Relaxed surfaces of TaCuN2 (R-3m)

Miller indices refer to the conventional cell with roughly a = 3.1 Å, c = 17.4 Å. A slab's termination, or an adsorbate's site, needn't be the most stable one. Unless it was free, the lattice is the bulk crystal's, which may come from another functional.

A (01-12) slab (6 Cu, 12 N and 6 Ta atoms), relaxed in r2SCAN+rVV10 with the first 8 atoms held:
24
Lattice="3.1303 0 0 0 6.0638 0 0 0 28.9353" pbc="T T F"
N 0 4.915 12.625
Cu 0 0.608 13.174
Ta 1.565 3.64 13.174
N 0 2.364 13.722
N 1.565 4.107 15.213
Ta 0 2.832 15.761
Cu 1.565 5.864 15.761
N 1.565 1.557 16.31
N 0 0.559 7.561
Cu 0 2.277 8.237
Ta 1.565 5.622 8.192
N 0 4.106 8.492
N 1.565 5.718 10.141
Cu 1.565 1.434 10.521
Ta 0 4.276 10.515
N 1.565 3.145 11.139
N 0 3.327 17.796
Ta 1.565 2.196 18.42
Cu 0 5.038 18.414
N 0 0.754 18.795
N 1.565 2.366 20.443
Ta 0 0.85 20.743
Cu 1.565 4.195 20.698
N 1.565 5.913 21.374
